Relaxed surfaces of Ca3Mg7Ag4 (C2/m)

Miller indices refer to the conventional cell with roughly a = 16.7 Å, b = 4.6 Å, c = 10.6 Å, beta = 124.9°. A slab's termination, or an adsorbate's site, needn't be the most stable one. Unless it was free, the lattice is the bulk crystal's, which may come from another functional.

A (112) slab (12 Ag, 9 Ca and 21 Mg atoms), relaxed in RPBE:
42
Lattice="8.9187 0 0 3.5978 13.7516 0 0 0 22.4316" pbc="T T F"
Mg 2.306 2.208 7.591
Ag 1.649 4.931 7.805
Mg 8.745 7.092 8.033
Ag 6.065 6.321 8.088
Ca 6.96 12.683 8.117
Mg 6.452 9.196 8.25
Mg 9.506 10.247 8.332
Mg 3.783 11.231 8.423
Ca 3.211 7.753 8.542
Mg 10.343 13.352 8.591
Ca 7.761 3.373 8.665
Ag 0.558 0.331 8.871
Ag 4.829 1.665 8.969
Mg 4.201 4.461 9.048
Mg 10.068 5.558 10.479
Ag 9.515 8.355 10.556
Ag 4.855 9.659 10.615
Ca 2.181 2.263 10.949
Mg 7.593 10.461 10.931
Mg 5.205 12.524 11.143
Ca 6.571 6.705 11.216
Mg 8.37 13.581 11.216
Mg 7.936 0.886 11.288
Mg 5.548 2.949 11.5
Ca 10.96 11.148 11.483
Ag 8.286 3.751 11.816
Ag 3.627 5.056 11.876
Mg 3.073 7.853 11.953
Mg 8.941 8.95 13.384
Ag 8.313 11.746 13.463
Ag 3.665 13.08 13.561
Mg 2.798 0.058 13.84
Ca 5.38 10.038 13.767
Ca 9.931 5.657 13.89
Mg 9.358 2.18 14.009
Mg 3.635 3.164 14.1
Mg 6.69 4.215 14.181
Ca 6.182 0.728 14.314
Ag 7.076 7.089 14.344
Mg 4.396 6.319 14.399
Ag 2.574 8.479 14.627
Mg 10.835 11.203 14.84

A (112) slab with CO2H added as an adsorbate (12 Ag, 1 C, 9 Ca, 1 H, 21 Mg and 2 O atoms), relaxed in RPBE with the first 23 atoms held:
46
Lattice="8.9187 0 0 3.5978 13.7516 0 0 0 22.4316" pbc="T T F"
Mg 2.306 2.208 6.341
Ag 1.649 4.931 6.555
Ag 6.065 6.321 6.838
Mg 8.745 7.092 6.783
Ca 6.96 12.683 6.867
Mg 6.452 9.196 7
Mg 9.506 10.247 7.082
Mg 3.783 11.231 7.173
Ca 3.211 7.753 7.292
Mg 10.343 13.352 7.341
Ca 7.761 3.373 7.415
Ag 0.558 0.331 7.621
Ag 4.829 1.665 7.719
Mg 4.201 4.461 7.798
Mg 10.068 5.558 9.229
Ag 9.515 8.355 9.306
Ag 4.855 9.659 9.365
Ca 2.181 2.263 9.699
Mg 7.593 10.461 9.681
Mg 5.205 12.524 9.893
Mg 7.936 0.886 10.038
Ca 6.571 6.705 9.966
Mg 8.37 13.581 9.966
Mg 5.539 2.925 10.266
Ca 10.954 11.122 10.343
Ag 8.273 3.765 10.562
Ag 3.621 5.044 10.637
Mg 3.079 7.835 10.68
Mg 8.902 8.987 12.161
Ag 8.256 11.762 12.176
Ag 3.647 13.071 12.28
Ca 5.363 10.076 12.536
Mg 2.769 0.083 12.554
Mg 9.334 2.192 12.721
Ca 9.895 5.695 12.651
Mg 3.577 3.196 12.859
Mg 6.64 4.258 12.898
Ag 7.024 7.132 13.086
Mg 4.345 6.349 13.186
Ag 2.555 8.552 13.304
Ca 6.139 0.729 13.351
Mg 10.777 11.249 13.787
O 9.925 13.729 15.517
C 10.301 12.524 15.596
O 10.429 12.019 16.852
H 10.187 12.736 17.487

A (112) slab with CO2H added as an adsorbate (12 Ag, 1 C, 9 Ca, 1 H, 21 Mg and 2 O atoms), relaxed in RPBE with the first 23 atoms held:
46
Lattice="8.9187 0 0 3.5978 13.7516 0 0 0 22.4316" pbc="T T F"
Mg 2.306 2.208 6.341
Ag 1.649 4.931 6.555
Ag 6.065 6.321 6.838
Mg 8.745 7.092 6.783
Ca 6.96 12.683 6.867
Mg 6.452 9.196 7
Mg 9.506 10.247 7.082
Mg 3.783 11.231 7.173
Ca 3.211 7.753 7.292
Mg 10.343 13.352 7.341
Ca 7.761 3.373 7.415
Ag 0.558 0.331 7.621
Ag 4.829 1.665 7.719
Mg 4.201 4.461 7.798
Mg 10.068 5.558 9.229
Ag 9.515 8.355 9.306
Ag 4.855 9.659 9.365
Ca 2.181 2.263 9.699
Mg 7.593 10.461 9.681
Mg 5.205 12.524 9.893
Mg 7.936 0.886 10.038
Ca 6.571 6.705 9.966
Mg 8.37 13.581 9.966
Ca 10.948 11.151 10.224
Mg 5.548 2.959 10.273
Ag 8.284 3.737 10.636
Ag 3.62 5.098 10.566
Mg 3.071 7.875 10.71
Mg 8.901 8.968 12.15
Ag 8.307 11.764 12.229
Ag 3.668 13.054 12.293
Ca 5.383 10.06 12.54
Mg 2.803 0.046 12.588
Ca 9.902 5.702 12.612
Mg 3.514 3.215 12.747
Mg 9.459 2.159 12.789
Mg 6.631 4.201 12.999
Ca 6.178 0.788 13.129
Ag 7.032 7.09 13.091
Mg 4.352 6.314 13.158
Ag 2.55 8.503 13.369
Mg 10.823 11.233 13.581
O 6.912 2.593 14.468
C 8.196 2.46 14.624
O 8.534 2.452 15.944
H 9.502 2.334 15.985

A (112) slab with CO2H added as an adsorbate (12 Ag, 1 C, 9 Ca, 1 H, 21 Mg and 2 O atoms), relaxed in RPBE with the first 23 atoms held:
46
Lattice="8.9187 0 0 3.5978 13.7516 0 0 0 22.4316" pbc="T T F"
Mg 2.306 2.208 6.341
Ag 1.649 4.931 6.555
Ag 6.065 6.321 6.838
Mg 8.745 7.092 6.783
Ca 6.96 12.683 6.867
Mg 6.452 9.196 7
Mg 9.506 10.247 7.082
Mg 3.783 11.231 7.173
Ca 3.211 7.753 7.292
Mg 10.343 13.352 7.341
Ca 7.761 3.373 7.415
Ag 0.558 0.331 7.621
Ag 4.829 1.665 7.719
Mg 4.201 4.461 7.798
Mg 10.068 5.558 9.229
Ag 9.515 8.355 9.306
Ag 4.855 9.659 9.365
Ca 2.181 2.263 9.699
Mg 7.593 10.461 9.681
Mg 5.205 12.524 9.893
Mg 7.936 0.886 10.038
Ca 6.571 6.705 9.966
Mg 8.37 13.581 9.966
Mg 5.541 2.928 10.259
Ca 10.955 11.122 10.365
Ag 8.276 3.761 10.563
Ag 3.621 5.046 10.631
Mg 3.086 7.832 10.67
Mg 8.899 8.975 12.156
Ag 8.277 11.757 12.195
Ag 3.639 13.056 12.305
Ca 5.374 10.071 12.535
Mg 2.766 0.067 12.555
Ca 9.895 5.687 12.65
Mg 9.341 2.183 12.723
Mg 3.569 3.195 12.847
Mg 6.641 4.262 12.888
Ag 7.024 7.128 13.088
Mg 4.347 6.335 13.183
Ca 6.137 0.748 13.305
Ag 2.558 8.525 13.283
Mg 10.795 11.223 13.817
O 6.295 0.077 15.447
O 10.572 11.693 15.767
C 10.196 12.837 16.176
H 10.129 12.974 17.275

A (112) slab with H added as an adsorbate (12 Ag, 9 Ca, 1 H and 21 Mg atoms), relaxed in RPBE with the first 23 atoms held:
43
Lattice="8.9187 0 0 3.5978 13.7516 0 0 0 22.4316" pbc="T T F"
Mg 2.306 2.208 6.341
Ag 1.649 4.931 6.555
Ag 6.065 6.321 6.838
Mg 8.745 7.092 6.783
Ca 6.96 12.683 6.867
Mg 6.452 9.196 7
Mg 9.506 10.247 7.082
Mg 3.783 11.231 7.173
Ca 3.211 7.753 7.292
Mg 10.343 13.352 7.341
Ca 7.761 3.373 7.415
Ag 0.558 0.331 7.621
Ag 4.829 1.665 7.719
Mg 4.201 4.461 7.798
Mg 10.068 5.558 9.229
Ag 9.515 8.355 9.306
Ag 4.855 9.659 9.365
Ca 2.181 2.263 9.699
Mg 7.593 10.461 9.681
Mg 5.205 12.524 9.893
Mg 7.936 0.886 10.038
Ca 6.571 6.705 9.966
Mg 8.37 13.581 9.966
Mg 5.556 2.959 10.172
Ca 10.95 11.149 10.231
Ag 8.274 3.732 10.606
Ag 3.656 5.043 10.681
Mg 3.059 7.857 10.702
Mg 8.901 8.958 12.145
Ag 8.294 11.76 12.225
Ag 3.642 13.082 12.314
Ca 5.373 10.066 12.543
Mg 2.768 0.025 12.584
Ca 9.918 5.659 12.664
Mg 9.391 2.175 12.772
Mg 3.599 3.145 12.85
Mg 6.643 4.243 12.893
Ca 6.157 0.786 13.032
Ag 7.048 7.098 13.1
Mg 4.356 6.41 13.157
Ag 2.532 8.534 13.355
Mg 10.797 11.251 13.589
H 5.414 2.851 13.693

A (112) slab with H added as an adsorbate (12 Ag, 9 Ca, 1 H and 21 Mg atoms), relaxed in RPBE with the first 23 atoms held:
43
Lattice="8.9187 0 0 3.5978 13.7516 0 0 0 22.4316" pbc="T T F"
Mg 2.306 2.208 6.341
Ag 1.649 4.931 6.555
Ag 6.065 6.321 6.838
Mg 8.745 7.092 6.783
Ca 6.96 12.683 6.867
Mg 6.452 9.196 7
Mg 9.506 10.247 7.082
Mg 3.783 11.231 7.173
Ca 3.211 7.753 7.292
Mg 10.343 13.352 7.341
Ca 7.761 3.373 7.415
Ag 0.558 0.331 7.621
Ag 4.829 1.665 7.719
Mg 4.201 4.461 7.798
Mg 10.068 5.558 9.229
Ag 9.515 8.355 9.306
Ag 4.855 9.659 9.365
Ca 2.181 2.263 9.699
Mg 7.593 10.461 9.681
Mg 5.205 12.524 9.893
Mg 7.936 0.886 10.038
Ca 6.571 6.705 9.966
Mg 8.37 13.581 9.966
Ca 10.952 11.146 10.24
Mg 5.551 2.961 10.27
Ag 3.648 5.085 10.538
Ag 8.317 3.758 10.571
Mg 3.069 7.849 10.708
Mg 8.91 8.935 12.143
Ag 8.262 11.752 12.231
Ag 3.638 13.066 12.327
Ca 5.381 10.042 12.548
Mg 2.765 0.062 12.63
Mg 9.326 2.15 12.737
Ca 10.011 5.632 12.723
Mg 3.576 3.233 12.856
Mg 6.734 4.223 12.91
Ca 6.145 0.748 13.054
Ag 7.037 7.073 13.098
Mg 4.331 6.292 13.178
Ag 2.565 8.551 13.333
Mg 10.786 11.246 13.6
H 3.018 4.898 13.848

A (112) slab with CO added as an adsorbate (12 Ag, 1 C, 9 Ca, 21 Mg and 1 O atoms), relaxed in RPBE with the first 23 atoms held:
44
Lattice="8.9187 0 0 3.5978 13.7516 0 0 0 22.4316" pbc="T T F"
Mg 2.306 2.208 6.341
Ag 1.649 4.931 6.555
Ag 6.065 6.321 6.838
Mg 8.745 7.092 6.783
Ca 6.96 12.683 6.867
Mg 6.452 9.196 7
Mg 9.506 10.247 7.082
Mg 3.783 11.231 7.173
Ca 3.211 7.753 7.292
Mg 10.343 13.352 7.341
Ca 7.761 3.373 7.415
Ag 0.558 0.331 7.621
Ag 4.829 1.665 7.719
Mg 4.201 4.461 7.798
Mg 10.068 5.558 9.229
Ag 9.515 8.355 9.306
Ag 4.855 9.659 9.365
Ca 2.181 2.263 9.699
Mg 7.593 10.461 9.681
Mg 5.205 12.524 9.893
Mg 7.936 0.886 10.038
Ca 6.571 6.705 9.966
Mg 8.37 13.581 9.966
Mg 5.547 2.948 10.249
Ca 10.951 11.159 10.234
Ag 8.286 3.749 10.575
Ag 3.624 5.07 10.633
Mg 3.065 7.868 10.721
Mg 8.931 8.953 12.14
Ag 8.292 11.745 12.231
Ag 3.657 13.078 12.322
Ca 5.372 10.057 12.545
Mg 2.785 0.049 12.599
Ca 9.918 5.639 12.696
Mg 9.358 2.179 12.761
Mg 3.608 3.174 12.837
Mg 6.667 4.232 12.912
Ca 6.171 0.734 13.049
Ag 7.033 7.119 13.074
Mg 4.361 6.329 13.178
Ag 2.553 8.498 13.386
Mg 10.828 11.22 13.591
C 10.132 4.754 15.106
O 1.296 4.417 16.207

A (112) slab with CO added as an adsorbate (12 Ag, 1 C, 9 Ca, 21 Mg and 1 O atoms), relaxed in RPBE with the first 23 atoms held:
44
Lattice="8.9187 0 0 3.5978 13.7516 0 0 0 22.4316" pbc="T T F"
Mg 2.306 2.208 6.341
Ag 1.649 4.931 6.555
Ag 6.065 6.321 6.838
Mg 8.745 7.092 6.783
Ca 6.96 12.683 6.867
Mg 6.452 9.196 7
Mg 9.506 10.247 7.082
Mg 3.783 11.231 7.173
Ca 3.211 7.753 7.292
Mg 10.343 13.352 7.341
Ca 7.761 3.373 7.415
Ag 0.558 0.331 7.621
Ag 4.829 1.665 7.719
Mg 4.201 4.461 7.798
Mg 10.068 5.558 9.229
Ag 9.515 8.355 9.306
Ag 4.855 9.659 9.365
Ca 2.181 2.263 9.699
Mg 7.593 10.461 9.681
Mg 5.205 12.524 9.893
Mg 7.936 0.886 10.038
Ca 6.571 6.705 9.966
Mg 8.37 13.581 9.966
Mg 5.541 2.925 10.239
Ca 10.953 11.154 10.22
Ag 8.272 3.752 10.577
Ag 3.666 5.061 10.671
Mg 3.068 7.86 10.72
Mg 8.907 8.969 12.136
Ag 8.29 11.757 12.217
Ag 3.644 13.072 12.311
Ca 5.364 10.07 12.541
Mg 2.767 0.025 12.581
Ca 9.888 5.686 12.632
Mg 9.357 2.167 12.706
Mg 3.5 3.195 12.818
Mg 6.588 4.308 12.793
Ag 7.02 7.145 13.09
Ca 6.166 0.726 13.169
Mg 4.332 6.369 13.215
Ag 2.528 8.501 13.375
Mg 10.819 11.214 13.57
C 5.163 2.898 14.185
O 5.705 2.24 15.066
